Relaxed structures from a DFT study of an adlayer of dmbd on Al-terminated RuAl(100)

They can include metastable forms and reference structures, such as a clean host or a free molecule. Learned potentials proposed many of the starting structures, and made any amorphous part.

A slab (Al48C18H30Ru36), relaxed in rev-vdW-DF2 with the first 48 atoms held:
132
Lattice="10.7907 0 0 -4.1503 9.9606 0 0 0 30" pbc="T T F"
Al 0 0 6
Al 4.15 0.83 6
Al 8.3 1.66 6
Al 1.66 2.49 6
Al 5.81 3.32 6
Al -0.83 4.15 6
Al 3.32 4.98 6
Al 7.471 5.81 6
Al 0.83 6.64 6
Al 4.98 7.471 6
Al -1.66 8.3 6
Al 2.49 9.131 6
Ru 2.075 0.415 7.496
Ru 6.225 1.245 7.496
Ru -0.415 2.075 7.496
Ru 3.735 2.905 7.496
Ru 7.886 3.735 7.496
Ru 1.245 4.565 7.496
Ru 5.395 5.395 7.496
Ru -1.245 6.225 7.496
Ru 2.905 7.056 7.496
Ru 7.055 7.886 7.496
Ru 0.415 8.716 7.496
Ru 4.565 9.546 7.496
Al 0 0 8.993
Al 4.15 0.83 8.993
Al 8.3 1.66 8.993
Al 1.66 2.49 8.993
Al 5.81 3.32 8.993
Al -0.83 4.15 8.993
Al 3.32 4.98 8.993
Al 7.471 5.81 8.993
Al 0.83 6.64 8.993
Al 4.98 7.471 8.993
Al -1.66 8.3 8.993
Al 2.49 9.131 8.993
Ru 2.075 0.415 10.489
Ru 6.225 1.245 10.489
Ru -0.415 2.075 10.489
Ru 3.735 2.905 10.489
Ru 7.886 3.735 10.489
Ru 1.245 4.565 10.489
Ru 5.395 5.395 10.489
Ru -1.245 6.225 10.489
Ru 2.905 7.056 10.489
Ru 7.055 7.886 10.489
Ru 0.415 8.716 10.489
Ru 4.565 9.546 10.489
Al 10.784 0.007 11.991
Al 4.16 0.834 11.991
Al 8.299 1.637 11.988
Al 1.662 2.5 11.974
Al 5.804 3.327 11.991
Al -0.821 4.154 11.991
Al 3.318 4.957 11.988
Al 7.472 5.821 11.974
Al 0.824 6.647 11.991
Al 4.99 7.474 11.991
Al -1.662 8.277 11.988
Al 2.492 9.141 11.974
Ru 2.09 0.399 13.461
Ru 6.204 1.261 13.523
Ru -0.438 2.073 13.543
Ru 7.9 3.72 13.461
Ru 1.223 4.581 13.523
Ru 5.372 5.394 13.543
Ru 2.92 7.04 13.461
Ru 7.034 7.902 13.523
Ru 0.392 8.714 13.543
Ru 3.772 2.903 13.558
Ru -1.208 6.223 13.558
Ru 4.602 9.543 13.557
Al 1.658 2.495 14.712
Al 7.469 5.816 14.712
Al 2.488 9.136 14.712
Al 8.283 1.663 14.917
Al 3.303 4.983 14.917
Al -1.677 8.303 14.917
Al 0.065 0 14.981
Al 4.098 0.818 15.011
Al 5.876 3.32 14.981
Al -0.882 4.139 15.01
Al 0.896 6.64 14.981
Al 4.928 7.459 15.01
C 6.445 3.156 16.925
C 1.466 6.474 16.925
C -3.515 9.796 16.924
C 3.505 0.805 17.034
H 2.684 1.539 16.986
C -1.475 4.126 17.034
H 8.495 4.859 16.986
C 4.335 7.447 17.034
H 3.513 8.179 16.985
H 0.852 0.868 17.235
H 6.662 4.188 17.236
H 1.683 7.506 17.236
H 6.409 0.494 17.295
C 7.611 2.277 17.274
H 1.431 3.813 17.295
C 2.633 5.597 17.273
H 7.238 7.135 17.294
C -2.35 8.918 17.273
H 5.574 2.814 17.508
C 8.878 2.815 17.504
H 0.596 6.131 17.508
C 3.899 6.135 17.504
C -1.083 9.454 17.504
H 6.404 9.454 17.508
H 4.306 1.216 17.664
H -0.674 4.537 17.664
H 5.136 7.859 17.663
H 8.037 0.224 17.945
C 7.218 0.952 17.888
H 3.061 3.544 17.943
C 2.241 4.271 17.887
H -1.925 6.864 17.944
C -2.743 7.592 17.887
H 0.078 2.397 18.268
H 5.89 5.719 18.267
H 0.908 9.036 18.267
C 9.819 2.158 18.475
C 4.84 5.479 18.475
C -0.142 8.796 18.474
H 9.716 1.073 18.563
H 4.738 4.396 18.564
H -0.245 7.712 18.56
H 6.816 1.099 18.91
H 1.841 4.417 18.909
H -3.146 7.739 18.908
H 9.588 2.588 19.468
H 4.61 5.911 19.468
H -0.372 9.226 19.468

A slab (Al48C18H30Ru36), relaxed in rev-vdW-DF2 with the first 48 atoms held:
132
Lattice="10.7907 0 0 -4.1503 9.9606 0 0 0 30" pbc="T T F"
Al 0 0 6
Al 4.15 0.83 6
Al 8.3 1.66 6
Al 1.66 2.49 6
Al 5.81 3.32 6
Al -0.83 4.15 6
Al 3.32 4.98 6
Al 7.471 5.81 6
Al 0.83 6.64 6
Al 4.98 7.471 6
Al -1.66 8.3 6
Al 2.49 9.131 6
Ru 2.075 0.415 7.496
Ru 6.225 1.245 7.496
Ru -0.415 2.075 7.496
Ru 3.735 2.905 7.496
Ru 7.886 3.735 7.496
Ru 1.245 4.565 7.496
Ru 5.395 5.395 7.496
Ru -1.245 6.225 7.496
Ru 2.905 7.056 7.496
Ru 7.055 7.886 7.496
Ru 0.415 8.716 7.496
Ru 4.565 9.546 7.496
Al 0 0 8.993
Al 4.15 0.83 8.993
Al 8.3 1.66 8.993
Al 1.66 2.49 8.993
Al 5.81 3.32 8.993
Al -0.83 4.15 8.993
Al 3.32 4.98 8.993
Al 7.471 5.81 8.993
Al 0.83 6.64 8.993
Al 4.98 7.471 8.993
Al -1.66 8.3 8.993
Al 2.49 9.131 8.993
Ru 2.075 0.415 10.489
Ru 6.225 1.245 10.489
Ru -0.415 2.075 10.489
Ru 3.735 2.905 10.489
Ru 7.886 3.735 10.489
Ru 1.245 4.565 10.489
Ru 5.395 5.395 10.489
Ru -1.245 6.225 10.489
Ru 2.905 7.056 10.489
Ru 7.055 7.886 10.489
Ru 0.415 8.716 10.489
Ru 4.565 9.546 10.489
Al 4.16 0.81 11.984
Al 8.303 1.676 11.982
Al 1.66 2.473 11.972
Al 5.806 3.328 11.979
Al -0.852 4.159 11.962
Al 3.349 5.006 11.993
Al 7.469 5.798 12
Al 0.836 6.652 11.99
Al 4.977 7.462 11.987
Al -1.647 8.32 11.995
Al 2.468 9.122 11.994
Al 6.638 9.944 11.971
Ru 1.257 4.556 13.438
Ru 2.07 0.424 13.523
Ru 6.267 1.238 13.506
Ru -0.418 2.062 13.49
Ru 3.706 2.911 13.507
Ru 7.872 3.742 13.533
Ru -1.238 6.276 13.523
Ru 7.086 7.852 13.509
Ru 4.522 9.568 13.504
Ru 5.413 5.397 13.58
Ru 2.887 7.082 13.555
Ru 0.427 8.662 13.581
Al 4.175 0.827 14.741
Al -0.82 4.168 14.695
Al 5.797 3.282 14.789
Al 4.991 7.503 14.782
Al 6.62 9.925 14.754
Al 3.285 4.981 14.888
Al 8.326 1.695 15.042
Al 1.618 2.502 14.961
Al 0.863 6.547 15.038
Al -1.677 8.336 15.033
Al 7.507 5.827 15.075
Al 2.459 9.194 15.071
C 1.589 2.885 16.992
C 1.175 5.916 16.985
C 8.631 1.587 17.064
C 7.79 5.81 17.113
C -1.633 8.401 17.062
C 2.672 9.315 17.108
H 9.206 0.637 17.153
H 0.577 3.25 17.22
H 0.335 5.245 17.24
C 2.499 5.233 17.168
H -1.901 5.654 17.167
H 3.741 9.024 17.196
H 9.331 2.4 17.323
C 2.65 3.849 17.253
H 3.582 7.099 17.26
H -0.86 7.646 17.304
H -1.193 9.39 17.281
H 4.029 2.193 17.423
H 4.85 3.769 17.409
H 7.326 4.868 17.444
H 1.767 1.935 17.512
H 2.071 8.475 17.487
H 4.603 5.69 17.556
C 3.94 3.243 17.737
C 3.601 6.103 17.713
H 1.114 6.772 17.678
C -2.844 8.178 17.888
C 6.575 0.543 17.958
C 7.455 1.591 17.971
C 7.36 6.944 17.976
H 0.962 0.316 18.246
H 0.408 9.944 18.522
H 3.946 3.253 18.842
H 8.045 3.514 18.78
H 3.463 6.248 18.801
C -3.271 9.316 18.777
C 5.476 0.392 18.976
C 7.407 2.659 19.039
H 6.038 5.625 19.085
C 6.417 6.653 19.123
H 6.486 9.229 19.137
H 6.397 3.042 19.242
H 5.553 7.333 19.173
H 5.219 1.323 19.495
H -2.613 9.395 19.664
H 1.63 9.62 19.747
H 7.792 2.257 19.996
H 6.953 6.758 20.084

A slab (Al48C18H30Ru36), relaxed in rev-vdW-DF2 with the first 48 atoms held:
132
Lattice="10.7907 0 0 -4.1503 9.9606 0 0 0 30" pbc="T T F"
Al 0 0 6
Al 4.15 0.83 6
Al 8.3 1.66 6
Al 1.66 2.49 6
Al 5.81 3.32 6
Al -0.83 4.15 6
Al 3.32 4.98 6
Al 7.471 5.81 6
Al 0.83 6.64 6
Al 4.98 7.471 6
Al -1.66 8.3 6
Al 2.49 9.131 6
Ru 2.075 0.415 7.496
Ru 6.225 1.245 7.496
Ru -0.415 2.075 7.496
Ru 3.735 2.905 7.496
Ru 7.886 3.735 7.496
Ru 1.245 4.565 7.496
Ru 5.395 5.395 7.496
Ru -1.245 6.225 7.496
Ru 2.905 7.056 7.496
Ru 7.055 7.886 7.496
Ru 0.415 8.716 7.496
Ru 4.565 9.546 7.496
Al 0 0 8.993
Al 4.15 0.83 8.993
Al 8.3 1.66 8.993
Al 1.66 2.49 8.993
Al 5.81 3.32 8.993
Al -0.83 4.15 8.993
Al 3.32 4.98 8.993
Al 7.471 5.81 8.993
Al 0.83 6.64 8.993
Al 4.98 7.471 8.993
Al -1.66 8.3 8.993
Al 2.49 9.131 8.993
Ru 2.075 0.415 10.489
Ru 6.225 1.245 10.489
Ru -0.415 2.075 10.489
Ru 3.735 2.905 10.489
Ru 7.886 3.735 10.489
Ru 1.245 4.565 10.489
Ru 5.395 5.395 10.489
Ru -1.245 6.225 10.489
Ru 2.905 7.056 10.489
Ru 7.055 7.886 10.489
Ru 0.415 8.716 10.489
Ru 4.565 9.546 10.489
Al 4.16 0.81 11.984
Al 8.302 1.675 11.982
Al 1.66 2.472 11.972
Al 5.805 3.327 11.979
Al -0.851 4.159 11.962
Al 3.349 5.005 11.993
Al 7.469 5.798 12
Al 0.836 6.652 11.99
Al 4.977 7.462 11.987
Al -1.647 8.319 11.995
Al 2.468 9.121 11.994
Al 6.638 9.944 11.971
Ru 1.257 4.556 13.438
Ru 2.07 0.424 13.523
Ru 6.267 1.238 13.506
Ru -0.419 2.061 13.49
Ru 3.705 2.911 13.507
Ru 7.872 3.741 13.532
Ru -1.238 6.276 13.522
Ru 7.086 7.852 13.508
Ru 4.522 9.567 13.504
Ru 5.412 5.396 13.58
Ru 2.887 7.081 13.555
Ru 0.425 8.661 13.582
Al 4.175 0.827 14.741
Al -0.821 4.167 14.694
Al 5.797 3.282 14.789
Al 4.991 7.502 14.782
Al 6.62 9.924 14.753
Al 3.284 4.981 14.889
Al 8.324 1.695 15.043
Al 1.617 2.501 14.96
Al 0.863 6.546 15.038
Al -1.679 8.336 15.034
Al 7.508 5.825 15.073
Al 2.459 9.192 15.069
C 1.585 2.882 16.992
C 1.173 5.914 16.985
C 8.626 1.588 17.066
C 7.802 5.805 17.11
C -1.644 8.407 17.063
C 2.672 9.31 17.106
H 9.204 0.639 17.155
H 0.572 3.248 17.218
H 0.333 5.243 17.239
C 2.497 5.229 17.169
H -1.888 5.662 17.159
H 3.742 9.022 17.193
H 9.322 2.402 17.326
C 2.646 3.845 17.254
H 3.581 7.095 17.264
H -0.863 7.662 17.309
H -1.217 9.402 17.28
H 4.022 2.187 17.428
H 4.846 3.762 17.408
H 7.35 4.857 17.44
H 1.761 1.931 17.512
H 2.073 8.469 17.483
H 4.6 5.685 17.558
C 3.935 3.238 17.739
C 3.599 6.098 17.715
H 1.111 6.769 17.68
C -2.855 8.173 17.887
C 6.572 0.537 17.957
C 7.449 1.587 17.972
C 7.361 6.934 17.974
H 0.923 0.307 18.238
H 0.406 9.929 18.517
H 3.943 3.253 18.845
H 8.036 3.507 18.789
H 3.461 6.241 18.804
C -3.294 9.309 18.773
C 5.471 0.381 18.973
C 7.397 2.652 19.043
H 6.042 5.601 19.072
C 6.422 6.629 19.122
H 6.466 9.208 19.139
H 6.386 3.035 19.242
H 5.56 7.309 19.183
H 5.21 1.311 19.491
H -2.632 9.4 19.657
H 1.627 9.61 19.745
H 7.776 2.248 20
H 6.963 6.721 20.081

A slab (Al48C24H40Ru36), relaxed in rev-vdW-DF2 with the first 48 atoms held:
148
Lattice="10.7907 0 0 -4.1503 9.9606 0 0 0 30" pbc="T T F"
Al 0 0 6
Al 4.15 0.83 6
Al 8.3 1.66 6
Al 1.66 2.49 6
Al 5.81 3.32 6
Al -0.83 4.15 6
Al 3.32 4.98 6
Al 7.471 5.81 6
Al 0.83 6.64 6
Al 4.98 7.471 6
Al -1.66 8.3 6
Al 2.49 9.131 6
Ru 2.075 0.415 7.496
Ru 6.225 1.245 7.496
Ru -0.415 2.075 7.496
Ru 3.735 2.905 7.496
Ru 7.886 3.735 7.496
Ru 1.245 4.565 7.496
Ru 5.395 5.395 7.496
Ru -1.245 6.225 7.496
Ru 2.905 7.056 7.496
Ru 7.055 7.886 7.496
Ru 0.415 8.716 7.496
Ru 4.565 9.546 7.496
Al 0 0 8.993
Al 4.15 0.83 8.993
Al 8.3 1.66 8.993
Al 1.66 2.49 8.993
Al 5.81 3.32 8.993
Al -0.83 4.15 8.993
Al 3.32 4.98 8.993
Al 7.471 5.81 8.993
Al 0.83 6.64 8.993
Al 4.98 7.471 8.993
Al -1.66 8.3 8.993
Al 2.49 9.131 8.993
Ru 2.075 0.415 10.489
Ru 6.225 1.245 10.489
Ru -0.415 2.075 10.489
Ru 3.735 2.905 10.489
Ru 7.886 3.735 10.489
Ru 1.245 4.565 10.489
Ru 5.395 5.395 10.489
Ru -1.245 6.225 10.489
Ru 2.905 7.056 10.489
Ru 7.055 7.886 10.489
Ru 0.415 8.716 10.489
Ru 4.565 9.546 10.489
Al 10.769 -0.001 12.015
Al 4.125 0.832 11.959
Al 8.328 1.648 11.993
Al 1.637 2.462 11.993
Al 5.803 3.348 11.966
Al -0.82 4.13 11.968
Al 3.331 5.015 11.993
Al 7.439 5.814 12
Al 0.866 6.638 11.975
Al 4.995 7.477 12.02
Al -1.666 8.315 11.98
Al 2.505 9.102 11.989
Ru 6.234 1.227 13.432
Ru -1.255 6.244 13.441
Ru 2.043 0.386 13.522
Ru 3.703 2.943 13.477
Ru 7.885 3.713 13.484
Ru 1.276 4.529 13.492
Ru 0.427 8.715 13.491
Ru -0.432 2.054 13.584
Ru 5.381 5.429 13.576
Ru 2.956 7.076 13.585
Ru 7.076 7.899 13.557
Ru 4.541 9.545 13.559
Al 4.144 0.856 14.709
Al 5.771 3.315 14.74
Al -0.817 4.181 14.75
Al 0.815 6.617 14.751
Al 7.528 5.764 14.947
Al 10.775 0.003 15.04
Al 8.199 1.677 15.048
Al 1.715 2.438 15.004
Al 3.301 5.001 15.049
Al -1.609 8.289 15.006
Al 2.489 9.146 15.025
Al 5.096 7.487 15.109
H 6.293 2.018 16.647
H 9.107 0.031 16.746
H 5.309 0.123 16.816
C 10.161 0.243 16.999
C 7.366 1.974 16.972
C 1.872 2.265 17.044
H 1.685 4.823 16.971
C 7.828 5.681 16.955
C -1.561 8.197 17.045
C 1.99 9.356 17.008
C 2.773 4.996 17.058
H 1.634 1.21 17.219
H -0.548 1.323 17.189
H 7.66 3.004 17.216
H 7.237 6.578 17.191
C 5.082 7.496 17.188
H 4.102 8.015 17.235
H -2.645 8.316 17.248
H 1.497 8.395 17.216
H 0.983 2.863 17.334
H 7.269 4.801 17.307
H 2.93 6.022 17.419
H 4.897 6.44 17.413
H -1.057 9.112 17.383
C -1.643 5.78 17.59
H -1.274 3.654 17.741
C -1.019 7.001 17.717
C 3.053 2.667 17.828
C 3.436 3.982 17.893
C 7.465 1.113 18.174
C 5.98 8.082 18.219
C 6.379 9.396 18.159
C 2.776 9.819 18.174
C -1.112 4.578 18.318
H 3.486 0.616 18.362
H 5.508 4.426 18.412
H -0.039 4.649 18.542
H 0.98 6.618 18.564
C 3.747 1.632 18.679
H 4.844 1.718 18.665
C 0.048 7.168 18.772
C 4.5 4.41 18.865
H 0.3 8.224 18.909
H 2.796 7.855 19.085
H 0.619 1.135 19.179
H 9.169 1.973 19.205
H 4.295 5.422 19.239
H 6.337 6.195 19.237
C 0.497 0.053 19.307
H -1.644 4.436 19.278
C 8.116 1.709 19.391
C 6.368 7.27 19.431
C 2.885 8.91 19.377
H -2.646 9.577 19.423
H 3.43 1.714 19.737
H 7.604 2.648 19.669
H 4.558 3.737 19.732
H -0.319 6.79 19.744
H 7.383 7.513 19.78
H 3.845 9.023 19.896
H 2.083 9.108 20.111
H 8.087 1.047 20.264
H 5.681 7.47 20.278
H 6.612 9.842 20.262

A slab (Al48C24H40Ru36), relaxed in rev-vdW-DF2 with the first 48 atoms held:
148
Lattice="10.7907 0 0 -4.1503 9.9606 0 0 0 30" pbc="T T F"
Al 0 0 6
Al 4.15 0.83 6
Al 8.3 1.66 6
Al 1.66 2.49 6
Al 5.81 3.32 6
Al -0.83 4.15 6
Al 3.32 4.98 6
Al 7.471 5.81 6
Al 0.83 6.64 6
Al 4.98 7.471 6
Al -1.66 8.3 6
Al 2.49 9.131 6
Ru 2.075 0.415 7.496
Ru 6.225 1.245 7.496
Ru -0.415 2.075 7.496
Ru 3.735 2.905 7.496
Ru 7.886 3.735 7.496
Ru 1.245 4.565 7.496
Ru 5.395 5.395 7.496
Ru -1.245 6.225 7.496
Ru 2.905 7.056 7.496
Ru 7.055 7.886 7.496
Ru 0.415 8.716 7.496
Ru 4.565 9.546 7.496
Al 0 0 8.993
Al 4.15 0.83 8.993
Al 8.3 1.66 8.993
Al 1.66 2.49 8.993
Al 5.81 3.32 8.993
Al -0.83 4.15 8.993
Al 3.32 4.98 8.993
Al 7.471 5.81 8.993
Al 0.83 6.64 8.993
Al 4.98 7.471 8.993
Al -1.66 8.3 8.993
Al 2.49 9.131 8.993
Ru 2.075 0.415 10.489
Ru 6.225 1.245 10.489
Ru -0.415 2.075 10.489
Ru 3.735 2.905 10.489
Ru 7.886 3.735 10.489
Ru 1.245 4.565 10.489
Ru 5.395 5.395 10.489
Ru -1.245 6.225 10.489
Ru 2.905 7.056 10.489
Ru 7.055 7.886 10.489
Ru 0.415 8.716 10.489
Ru 4.565 9.546 10.489
Al 4.142 0.827 11.958
Al 8.332 1.657 11.984
Al 1.632 2.504 11.984
Al 5.801 3.348 11.965
Al -0.814 4.122 11.982
Al 3.34 5.022 12.013
Al 7.471 5.795 11.982
Al 0.85 6.639 11.989
Al 4.943 7.473 12.013
Al -1.673 8.317 11.965
Al 2.507 9.111 11.991
Al 6.632 9.94 12.001
Ru 6.258 1.248 13.439
Ru 2.046 0.462 13.51
Ru 3.694 2.924 13.473
Ru 7.889 3.709 13.511
Ru 1.278 4.588 13.526
Ru -1.237 6.222 13.455
Ru 7.015 7.839 13.519
Ru 0.443 8.714 13.498
Ru 4.554 9.557 13.548
Ru -0.411 2.007 13.56
Ru 5.438 5.442 13.56
Ru 2.867 7.085 13.604
Al 4.149 0.865 14.729
Al 5.777 3.311 14.732
Al -1.661 8.327 14.696
Al -0.811 4.129 14.76
Al 8.32 1.63 15.036
Al 1.633 2.521 15.024
Al 3.369 4.98 14.987
Al 7.58 5.756 15.027
Al 0.757 6.622 15.038
Al 4.935 7.484 15.047
Al 2.439 9.21 15.048
Al 6.687 9.834 15.039
H 5.681 0.977 16.591
H -2.52 7.173 16.846
H 4.434 9.07 16.775
H 7.161 2.566 16.886
H -0.511 7.708 16.864
C 1.85 9.929 16.946
C 3.513 4.928 17.02
C 8.051 6.09 17.001
C 0.213 6.87 17.027
C 4.588 8.006 17.026
C 8.08 1.952 17.051
C 1.545 2.842 17.052
H 1.211 3.89 17.061
C -3.945 9.751 17.102
H 10.174 0.527 17.223
H 4.309 5.645 17.236
H 0.933 9.36 17.167
H 1.144 0.322 17.279
H 8.878 2.679 17.282
H 2.548 5.374 17.314
H 3.604 7.58 17.267
H 0.733 2.23 17.468
H 7.071 6.062 17.505
H 1.09 7.314 17.522
C 2.833 2.656 17.739
C 3.784 3.643 17.679
H 5.867 4.113 17.766
H 3.087 0.5 17.884
C -1.716 5.477 17.873
C -0.384 5.841 17.902
C 5.547 7.896 18.123
C 6.676 8.68 18.101
C 6.83 0.122 18.16
C 7.856 1.028 18.19
C 5.13 3.527 18.337
H 5.509 2.501 18.433
C 3.047 1.397 18.528
H 7.61 4.135 18.752
H -2.054 8.63 18.758
C 8.543 4.642 19.013
H 1.514 5.703 18.961
H 3.973 1.412 19.114
H 9.698 1.665 19.131
C 0.469 5.386 19.073
H 2.381 8.139 19.07
H 2.207 1.24 19.224
H 0.474 4.297 19.219
H 4.265 6.518 19.201
C -3.071 8.56 19.177
C 5.246 7 19.302
C 2.323 9.209 19.332
C 8.756 1.164 19.398
H -1.539 3.881 19.358
H 5.113 3.973 19.35
H 5.994 6.205 19.445
H 1.277 9.389 19.638
H -3.136 7.614 19.729
H 9.018 0.191 19.837
H 8.332 5.294 19.884
H -3.164 9.383 19.912
H 0.091 5.836 20.01
H 8.283 1.772 20.191
H 5.233 7.586 20.238
H 2.963 9.371 20.207

A slab (Al48C24H40Ru36), relaxed in rev-vdW-DF2 with the first 48 atoms held:
148
Lattice="10.7907 0 0 -4.1503 9.9606 0 0 0 30" pbc="T T F"
Al 0 0 6
Al 4.15 0.83 6
Al 8.3 1.66 6
Al 1.66 2.49 6
Al 5.81 3.32 6
Al -0.83 4.15 6
Al 3.32 4.98 6
Al 7.471 5.81 6
Al 0.83 6.64 6
Al 4.98 7.471 6
Al -1.66 8.3 6
Al 2.49 9.131 6
Ru 2.075 0.415 7.496
Ru 6.225 1.245 7.496
Ru -0.415 2.075 7.496
Ru 3.735 2.905 7.496
Ru 7.886 3.735 7.496
Ru 1.245 4.565 7.496
Ru 5.395 5.395 7.496
Ru -1.245 6.225 7.496
Ru 2.905 7.056 7.496
Ru 7.055 7.886 7.496
Ru 0.415 8.716 7.496
Ru 4.565 9.546 7.496
Al 0 0 8.993
Al 4.15 0.83 8.993
Al 8.3 1.66 8.993
Al 1.66 2.49 8.993
Al 5.81 3.32 8.993
Al -0.83 4.15 8.993
Al 3.32 4.98 8.993
Al 7.471 5.81 8.993
Al 0.83 6.64 8.993
Al 4.98 7.471 8.993
Al -1.66 8.3 8.993
Al 2.49 9.131 8.993
Ru 2.075 0.415 10.489
Ru 6.225 1.245 10.489
Ru -0.415 2.075 10.489
Ru 3.735 2.905 10.489
Ru 7.886 3.735 10.489
Ru 1.245 4.565 10.489
Ru 5.395 5.395 10.489
Ru -1.245 6.225 10.489
Ru 2.905 7.056 10.489
Ru 7.055 7.886 10.489
Ru 0.415 8.716 10.489
Ru 4.565 9.546 10.489
Al 10.779 0.023 11.966
Al 4.168 0.806 12.003
Al 8.298 1.68 12.005
Al 1.657 2.476 11.962
Al 5.848 3.309 11.987
Al -0.869 4.155 12
Al 3.308 5.003 11.965
Al 7.488 5.786 12.003
Al 0.828 6.66 12.004
Al 4.977 7.457 11.962
Al -1.623 8.29 11.987
Al 2.452 9.135 12
Ru 2.083 0.382 13.489
Ru -0.435 2.108 13.547
Ru 3.776 2.908 13.454
Ru 1.202 4.564 13.465
Ru 5.403 5.363 13.489
Ru 2.885 7.088 13.547
Ru 7.096 7.888 13.454
Ru 4.523 9.544 13.465
Ru 6.238 1.251 13.551
Ru 7.881 3.725 13.592
Ru -1.233 6.231 13.551
Ru 0.411 8.705 13.591
Al 1.692 2.494 14.722
Al 3.318 4.953 14.746
Al 5.012 7.474 14.722
Al 6.638 9.933 14.746
Al 4.104 0.889 14.968
Al 8.338 1.613 15.044
Al 5.834 3.305 15.038
Al 7.423 5.87 14.969
Al 0.867 6.593 15.044
Al -1.637 8.286 15.037
Al -0.891 4.225 15.06
Al 2.43 9.205 15.06
H 1.671 4.849 16.619
H 4.994 9.829 16.62
C 8.92 0.904 16.96
C 3.676 1.127 16.962
C 1.448 5.884 16.959
C 6.991 6.112 16.962
H 2.775 0.519 17.088
H 9.878 1.414 17.149
H 6.113 1.942 17.083
C 5.853 3.014 17.08
H 0.062 3.349 17.056
C -0.79 4.066 17.117
H 6.087 5.509 17.086
H 2.406 6.394 17.148
H -1.36 6.917 17.078
C -1.616 7.99 17.078
H 3.388 8.33 17.055
C 2.534 9.045 17.117
H 4.534 0.547 17.353
H 9.108 3.471 17.36
H 7.844 5.527 17.354
H 1.643 8.448 17.36
H 6.713 3.561 17.488
H -0.752 8.532 17.486
C 3.541 2.404 17.687
C 6.863 7.388 17.69
C 4.606 3.266 17.815
C -2.86 8.245 17.818
H 1.429 2.106 18.04
H 4.752 7.094 18.055
C 6.953 0.068 18.185
C 8.062 0.873 18.151
C -0.52 5.049 18.185
C 0.591 5.853 18.151
C 2.286 2.633 18.486
C 5.611 7.62 18.495
H 0.488 0.161 18.618
H 2.021 3.694 18.588
H 3.799 5.147 18.602
H 5.349 8.682 18.597
C 4.539 4.366 18.846
C -2.919 9.342 18.853
H 5.513 4.85 18.983
H -1.945 9.827 18.983
H 9.382 2.216 19.226
H 8.416 4.578 19.211
H 1.912 7.193 19.226
H 0.949 9.553 19.211
C 8.411 1.719 19.347
C 0.941 6.697 19.347
C 6.039 0.129 19.386
C -1.433 5.112 19.386
H 2.392 2.227 19.512
H 7.653 2.497 19.543
H 5.723 7.215 19.521
H 0.184 7.476 19.544
H 5.79 1.168 19.658
H -1.68 6.152 19.658
H 4.232 3.953 19.824
H -3.217 8.925 19.832
H 8.459 1.103 20.263
H -0.96 4.654 20.275
H 0.989 6.08 20.262
H 2.364 9.633 20.275
